Relaxed crystal structures

Ba2CoTaO6 (Fm-3m), no spin, relaxed in r2SCAN+U:
{"group": "Fm-3m", "cell": {"a": 7.96}, "sites": [["Ba", "8c", 0.25, 0.25, 0.25], ["Co", "4a", 0, 0, 0], ["Ta", "4b", 0.5, 0.5, 0.5], ["O", "24e", 0.2488, 0, 0]]}

Pb2CoTaO6 (Imm2), relaxed in r2SCAN+U:
{"group": "Imm2", "cell": {"a": 5.74, "b": 7.765, "c": 5.78}, "sites": [["Pb", "4d", 0, 0.2568, 0.557], ["Co", "2a", 0, 0, 0.0257], ["Ta", "2b", 0, 0.5, 0.0222], ["O", "4d", 0, 0.2438, -0.0086], ["O", "4c", 0.2652, 0, 0.2514], ["O", "4c", 0.252, 0, 0.7444]]}

K3CoO4 (C2/m), relaxed in r2SCAN+U:
{"group": "C2/m", "cell": {"a": 7.584, "b": 8.794, "c": 10.596, "beta": 128.58}, "sites": [["K", "4g", 0, 0.1993, 0], ["K", "4h", 0, 0.2777, 0.5], ["K", "4i", 0.5458, 0, 0.2178], ["Co", "4i", 0.0411, 0, 0.2798], ["O", "4i", 0.221, 0, 0.2368], ["O", "4i", 0.1978, 0, 0.4813], ["O", "8j", 0.8755, 0.1564, 0.1992]]}

K4Co2Ta2O11 (R-3m), relaxed in r2SCAN+U:
{"group": "R-3m", "cell": {"a": 5.689, "c": 29.147}, "sites": [["K", "3a", 0, 0, 0], ["K", "3b", 0, 0, 0.5], ["K", "6c", 0, 0, 0.2493], ["Ta", "6c", 0, 0, 0.1275], ["Co", "6c", 0, 0, 0.3965], ["O", "6c", 0, 0, 0.3382], ["O", "18h", 0.1622, 0.8378, 0.0874], ["O", "9d", 0.5, 0, 0.5]]}

CoGa3O6 (P-1), relaxed in r2SCAN+U:
{"group": "P-1", "cell": {"a": 6.263, "b": 6.088, "c": 5.891, "alpha": 90.01, "beta": 104.11, "gamma": 75.95}, "sites": [["Co", "2i", 0.1992, 0.7005, 0.8007], ["Ga", "2i", 0.1849, 0.2037, 0.7978], ["Ga", "2i", 0.6868, 0.5807, 0.6815], ["Ga", "2i", 0.686, 0.0762, 0.684], ["O", "2i", 0.328, 0.667, 0.1151], ["O", "2i", 0.332, 0.1679, 0.1122], ["O", "2i", 0.9873, 0.5014, 0.2546], ["O", "2i", 0.9879, 0.0046, 0.2535], ["O", "2i", 0.3458, 0.6642, 0.557], ["O", "2i", 0.3457, 0.1631, 0.564]]}

Bi2CoO6 (P-31m), relaxed in r2SCAN+U:
{"group": "P-31m", "cell": {"a": 5.458, "c": 4.442}, "sites": [["Co", "1a", 0, 0, 0], ["Bi", "2d", "1/3", "2/3", 0.5], ["O", "6k", 0.339, 0, 0.2501]]}
